Relaxed structures from a DFT study of the reaction Cl* + H* → HCl(g) (recombinative desorption) at neighbouring atoms of two dimers in one row (Si-Cl and Si-H) on otherwise H-covered Si(001)-2×1, with one P atom as the first atom's partner in its dimer

They can include metastable forms and reference structures, such as a clean host or a free molecule. Learned potentials proposed many of the starting structures, and made any amorphous part.

A slab (ClH46PSi111), relaxed in r2SCAN+rVV10 with the first 64 atoms held:
159
Lattice="15.3748 0 0 0 15.3748 0 0 0 25" pbc="T T F"
H 1.922 0.789 6
H 5.766 0.789 6
H 9.609 0.789 6
H 13.453 0.789 6
H 1.922 3.055 6
H 5.766 3.055 6
H 9.609 3.055 6
H 13.453 3.055 6
H 1.922 4.633 6
H 5.766 4.633 6
H 9.609 4.633 6
H 13.453 4.633 6
H 1.922 6.899 6
H 5.766 6.899 6
H 9.609 6.899 6
H 13.453 6.899 6
H 1.922 8.476 6
H 5.766 8.476 6
H 9.609 8.476 6
H 13.453 8.476 6
H 1.922 10.742 6
H 5.766 10.742 6
H 9.609 10.742 6
H 13.453 10.742 6
H 1.922 12.32 6
H 5.766 12.32 6
H 9.609 12.32 6
H 13.453 12.32 6
H 1.922 14.586 6
H 5.766 14.586 6
H 9.609 14.586 6
H 13.453 14.586 6
Si 1.922 1.922 6.968
Si 5.766 1.922 6.968
Si 9.609 1.922 6.968
Si 13.453 1.922 6.968
Si 1.922 5.766 6.968
Si 5.766 5.766 6.968
Si 9.609 5.766 6.968
Si 13.453 5.766 6.968
Si 1.922 9.609 6.968
Si 5.766 9.609 6.968
Si 9.609 9.609 6.968
Si 13.453 9.609 6.968
Si 1.922 13.453 6.968
Si 5.766 13.453 6.968
Si 9.609 13.453 6.968
Si 13.453 13.453 6.968
Si 0 1.922 8.327
Si 3.844 1.922 8.327
Si 7.687 1.922 8.327
Si 11.531 1.922 8.327
Si 0 5.766 8.327
Si 3.844 5.766 8.327
Si 7.687 5.766 8.327
Si 11.531 5.766 8.327
Si 0 9.609 8.327
Si 3.844 9.609 8.327
Si 7.687 9.609 8.327
Si 11.531 9.609 8.327
Si 0 13.453 8.327
Si 3.844 13.453 8.327
Si 7.687 13.453 8.327
Si 11.531 13.453 8.327
Si 3.879 0 9.686
Si 7.658 0 9.688
Si 11.565 0 9.686
Si 15.342 0 9.685
Si 3.877 3.845 9.687
Si 7.65 3.842 9.681
Si 11.568 3.842 9.681
Si 15.337 3.847 9.69
Si 3.875 7.687 9.685
Si 7.647 7.687 9.675
Si 11.568 7.687 9.679
Si 15.347 7.688 9.681
Si 3.877 11.53 9.687
Si 7.65 11.533 9.681
Si 11.568 11.532 9.681
Si 15.338 11.528 9.69
Si 9.61 3.828 10.942
Si 9.604 7.687 10.933
Si 9.61 11.546 10.942
Si 1.923 0 10.959
Si 9.613 0 10.966
Si 1.921 3.846 10.961
Si 1.923 7.687 10.961
Si 1.921 11.529 10.961
Si 5.77 0 11.13
Si 13.453 0 11.128
Si 5.768 3.846 11.132
Si 13.445 3.853 11.14
Si 5.766 7.687 11.125
Si 13.46 7.687 11.118
Si 5.768 11.528 11.132
Si 13.445 11.522 11.14
Si 9.607 5.76 12.231
Si 9.607 9.615 12.231
Si 1.924 1.922 12.275
Si 9.614 1.924 12.28
Si 1.922 5.767 12.279
Si 1.922 9.608 12.279
Si 1.924 13.452 12.275
Si 9.614 13.45 12.28
Si 5.77 1.923 12.533
Si 13.453 1.924 12.531
Si 5.771 5.774 12.533
Si 13.444 5.788 12.542
Si 5.771 9.601 12.534
Si 13.444 9.587 12.542
Si 5.77 13.451 12.533
Si 13.453 13.45 12.53
Si 7.824 5.755 13.748
Si 11.379 5.845 13.746
Si 11.379 9.53 13.746
Si 7.824 9.62 13.748
Si 0.111 1.922 13.768
Si 3.736 1.922 13.769
Si 7.803 1.927 13.775
Si 11.426 1.943 13.775
Si 0.108 5.771 13.775
Si 3.737 5.768 13.774
Si 0.108 9.603 13.775
Si 3.737 9.606 13.774
Si 7.803 13.448 13.775
Si 11.426 13.431 13.775
Si 0.111 13.451 13.768
Si 3.736 13.452 13.769
Si 8.561 7.688 14.889
Si 0.719 0 14.987
Si 3.127 0 14.988
Si 8.411 0 14.99
Si 10.821 0 14.989
Si 0.717 3.844 14.99
Si 3.126 3.844 14.99
Si 8.421 3.85 14.994
Si 10.827 3.895 14.985
Si 0.724 7.687 14.999
Si 3.132 7.687 14.998
P 10.896 7.687 15.048
Si 0.717 11.53 14.989
Si 3.127 11.53 14.99
Si 8.42 11.525 14.994
Si 10.827 11.48 14.985
H 0.182 -0.001 16.38
H 3.662 0 16.381
H 7.879 -0.001 16.384
H 11.352 0 16.384
H 0.182 3.841 16.383
H 3.66 3.843 16.384
H 7.875 3.871 16.381
H 11.368 3.898 16.376
H 0.186 7.686 16.391
H 3.671 7.687 16.389
H 0.183 11.532 16.383
H 3.66 11.532 16.384
H 7.874 11.504 16.382
H 11.368 11.477 16.376
Cl 7.866 7.688 16.852

A slab (H45PSi111), relaxed in r2SCAN+rVV10 with the first 64 atoms held:
157
Lattice="15.3748 0 0 0 15.3748 0 0 0 25" pbc="T T F"
H 1.922 0.789 6
H 5.766 0.789 6
H 9.609 0.789 6
H 13.453 0.789 6
H 1.922 3.055 6
H 5.766 3.055 6
H 9.609 3.055 6
H 13.453 3.055 6
H 1.922 4.633 6
H 5.766 4.633 6
H 9.609 4.633 6
H 13.453 4.633 6
H 1.922 6.899 6
H 5.766 6.899 6
H 9.609 6.899 6
H 13.453 6.899 6
H 1.922 8.476 6
H 5.766 8.476 6
H 9.609 8.476 6
H 13.453 8.476 6
H 1.922 10.742 6
H 5.766 10.742 6
H 9.609 10.742 6
H 13.453 10.742 6
H 1.922 12.32 6
H 5.766 12.32 6
H 9.609 12.32 6
H 13.453 12.32 6
H 1.922 14.586 6
H 5.766 14.586 6
H 9.609 14.586 6
H 13.453 14.586 6
Si 1.922 1.922 6.968
Si 5.766 1.922 6.968
Si 9.609 1.922 6.968
Si 13.453 1.922 6.968
Si 1.922 5.766 6.968
Si 5.766 5.766 6.968
Si 9.609 5.766 6.968
Si 13.453 5.766 6.968
Si 1.922 9.609 6.968
Si 5.766 9.609 6.968
Si 9.609 9.609 6.968
Si 13.453 9.609 6.968
Si 1.922 13.453 6.968
Si 5.766 13.453 6.968
Si 9.609 13.453 6.968
Si 13.453 13.453 6.968
Si 0 1.922 8.327
Si 3.844 1.922 8.327
Si 7.687 1.922 8.327
Si 11.531 1.922 8.327
Si 0 5.766 8.327
Si 3.844 5.766 8.327
Si 7.687 5.766 8.327
Si 11.531 5.766 8.327
Si 0 9.609 8.327
Si 3.844 9.609 8.327
Si 7.687 9.609 8.327
Si 11.531 9.609 8.327
Si 0 13.453 8.327
Si 3.844 13.453 8.327
Si 7.687 13.453 8.327
Si 11.531 13.453 8.327
Si 3.879 0 9.685
Si 7.659 0 9.687
Si 11.567 0 9.683
Si 15.343 0 9.684
Si 3.877 3.845 9.686
Si 7.652 3.842 9.681
Si 11.57 3.842 9.679
Si 15.338 3.846 9.688
Si 3.875 7.688 9.685
Si 7.649 7.688 9.678
Si 11.562 7.688 9.682
Si 15.345 7.687 9.68
Si 3.877 11.53 9.687
Si 7.652 11.532 9.683
Si 11.563 11.531 9.685
Si 15.336 11.528 9.689
Si 9.613 3.829 10.94
Si 9.6 7.689 10.946
Si 1.923 0 10.958
Si 9.616 0.001 10.962
Si 1.921 3.845 10.959
Si 1.921 7.687 10.959
Si 1.92 11.53 10.959
Si 9.606 11.54 10.954
Si 5.769 0.002 11.127
Si 13.454 0.001 11.126
Si 5.768 3.846 11.13
Si 13.447 3.851 11.136
Si 5.766 7.688 11.126
Si 13.458 7.687 11.118
Si 5.767 11.528 11.132
Si 13.444 11.522 11.139
Si 9.607 5.756 12.234
Si 1.924 1.922 12.274
Si 9.616 1.924 12.275
Si 1.92 5.767 12.277
Si 1.918 9.608 12.276
Si 9.603 9.615 12.259
Si 1.923 13.453 12.274
Si 9.617 13.451 12.278
Si 5.771 1.924 12.532
Si 13.454 1.924 12.528
Si 5.771 5.773 12.532
Si 13.443 5.784 12.538
Si 5.765 9.602 12.535
Si 13.443 9.588 12.541
Si 5.765 13.453 12.528
Si 13.454 13.453 12.528
Si 7.819 5.753 13.75
Si 11.383 5.84 13.743
Si 0.111 1.923 13.766
Si 3.736 1.923 13.768
Si 7.805 1.926 13.77
Si 11.426 1.942 13.772
Si 0.107 5.77 13.772
Si 3.736 5.767 13.77
Si 11.389 9.528 13.755
Si 0.106 9.604 13.774
Si 3.731 9.608 13.771
Si 7.8 9.616 13.777
Si 11.429 13.435 13.773
Si 0.11 13.453 13.767
Si 3.734 13.453 13.769
Si 7.796 13.462 13.765
Si 8.573 7.68 14.866
Si 8.435 11.539 14.941
Si 0.718 0 14.987
Si 3.126 0.001 14.987
Si 8.412 0.005 14.987
Si 10.82 0.001 14.987
Si 0.717 3.845 14.987
Si 3.126 3.844 14.987
Si 8.421 3.846 14.988
Si 10.827 3.892 14.982
Si 0.721 7.687 14.996
Si 3.128 7.687 14.993
P 10.892 7.681 15.045
Si 0.715 11.531 14.987
Si 3.124 11.531 14.988
Si 10.833 11.483 14.982
H 0.182 0 16.38
H 3.661 0.001 16.381
H 7.877 0.004 16.38
H 11.35 0.003 16.383
H 0.183 3.841 16.381
H 3.66 3.844 16.382
H 7.878 3.861 16.379
H 11.366 3.893 16.374
H 0.185 7.686 16.389
H 3.668 7.688 16.385
H 0.181 11.534 16.381
H 3.658 11.531 16.382
H 11.366 11.491 16.375

A slab (H45PSi111), relaxed in r2SCAN+rVV10 with the first 64 atoms held:
157
Lattice="15.3748 0 0 0 15.3748 0 0 0 25" pbc="T T F"
H 1.922 0.789 6
H 5.766 0.789 6
H 9.609 0.789 6
H 13.453 0.789 6
H 1.922 3.055 6
H 5.766 3.055 6
H 9.609 3.055 6
H 13.453 3.055 6
H 1.922 4.633 6
H 5.766 4.633 6
H 9.609 4.633 6
H 13.453 4.633 6
H 1.922 6.899 6
H 5.766 6.899 6
H 9.609 6.899 6
H 13.453 6.899 6
H 1.922 8.476 6
H 5.766 8.476 6
H 9.609 8.476 6
H 13.453 8.476 6
H 1.922 10.742 6
H 5.766 10.742 6
H 9.609 10.742 6
H 13.453 10.742 6
H 1.922 12.32 6
H 5.766 12.32 6
H 9.609 12.32 6
H 13.453 12.32 6
H 1.922 14.586 6
H 5.766 14.586 6
H 9.609 14.586 6
H 13.453 14.586 6
Si 1.922 1.922 6.968
Si 5.766 1.922 6.968
Si 9.609 1.922 6.968
Si 13.453 1.922 6.968
Si 1.922 5.766 6.968
Si 5.766 5.766 6.968
Si 9.609 5.766 6.968
Si 13.453 5.766 6.968
Si 1.922 9.609 6.968
Si 5.766 9.609 6.968
Si 9.609 9.609 6.968
Si 13.453 9.609 6.968
Si 1.922 13.453 6.968
Si 5.766 13.453 6.968
Si 9.609 13.453 6.968
Si 13.453 13.453 6.968
Si 0 1.922 8.327
Si 3.844 1.922 8.327
Si 7.687 1.922 8.327
Si 11.531 1.922 8.327
Si 0 5.766 8.327
Si 3.844 5.766 8.327
Si 7.687 5.766 8.327
Si 11.531 5.766 8.327
Si 0 9.609 8.327
Si 3.844 9.609 8.327
Si 7.687 9.609 8.327
Si 11.531 9.609 8.327
Si 0 13.453 8.327
Si 3.844 13.453 8.327
Si 7.687 13.453 8.327
Si 11.531 13.453 8.327
Si 3.884 0 9.689
Si 7.659 0.001 9.689
Si 11.566 0.002 9.684
Si 15.343 0 9.686
Si 3.872 3.844 9.682
Si 7.647 3.841 9.675
Si 11.575 3.842 9.675
Si 15.34 3.847 9.688
Si 3.88 7.691 9.687
Si 7.654 7.689 9.679
Si 11.577 7.688 9.675
Si 15.351 7.689 9.68
Si 3.872 11.531 9.687
Si 7.639 11.532 9.682
Si 11.551 11.525 9.695
Si 15.331 11.528 9.691
Si 9.612 3.802 10.923
Si 9.618 7.69 10.934
Si 1.925 -0.001 10.958
Si 1.921 3.845 10.961
Si 1.926 7.692 10.962
Si 1.915 11.534 10.96
Si 9.583 11.536 10.962
Si 9.616 15.361 10.961
Si 5.762 3.84 11.121
Si 13.449 3.848 11.136
Si 5.774 7.706 11.131
Si 13.464 7.696 11.119
Si 5.758 11.543 11.135
Si 13.439 11.527 11.143
Si 5.774 15.369 11.137
Si 13.453 15.37 11.127
Si 9.627 5.738 12.196
Si 1.925 1.921 12.274
Si 9.615 1.912 12.275
Si 1.923 5.768 12.275
Si 1.92 9.613 12.278
Si 9.598 9.594 12.277
Si 9.598 13.448 12.286
Si 1.924 13.454 12.278
Si 5.771 1.926 12.532
Si 13.455 1.92 12.528
Si 5.751 5.775 12.507
Si 13.46 5.789 12.529
Si 5.773 9.622 12.547
Si 13.445 9.594 12.549
Si 13.439 13.452 12.54
Si 5.795 13.454 12.553
Si 7.807 5.733 13.699
Si 11.394 5.825 13.722
Si 0.112 1.921 13.767
Si 3.737 1.922 13.768
Si 7.805 1.931 13.772
Si 11.428 1.93 13.77
Si 0.114 5.772 13.776
Si 3.734 5.769 13.774
Si 0.11 9.611 13.779
Si 3.733 9.62 13.775
Si 11.39 9.593 13.768
Si 7.779 9.825 13.847
Si 7.825 13.396 13.805
Si 11.407 13.417 13.778
Si 0.106 13.454 13.766
Si 3.743 13.454 13.767
Si 8.661 7.779 14.426
Si 0.72 -0.001 14.987
Si 0.718 3.843 14.987
Si 3.127 3.843 14.988
Si 8.443 3.86 14.986
Si 10.845 3.888 14.975
Si 0.727 7.691 14.997
Si 3.134 7.695 14.992
P 10.852 7.692 14.986
Si 0.716 11.538 14.993
Si 3.125 11.541 14.995
Si 10.741 11.506 15.023
Si 3.128 15.373 14.987
Si 8.397 15.366 14.978
Si 10.808 15.367 14.984
Si 8.318 11.6 15.299
H 0.184 0.004 16.381
H 3.662 0.004 16.381
H 7.878 0.016 16.379
H 11.344 0.004 16.377
H 0.185 3.844 16.382
H 3.662 3.847 16.382
H 7.885 3.915 16.368
H 11.379 3.908 16.368
H 0.193 7.686 16.391
H 3.67 7.689 16.385
H 0.178 11.536 16.385
H 3.659 11.536 16.389
H 11.424 11.499 16.352
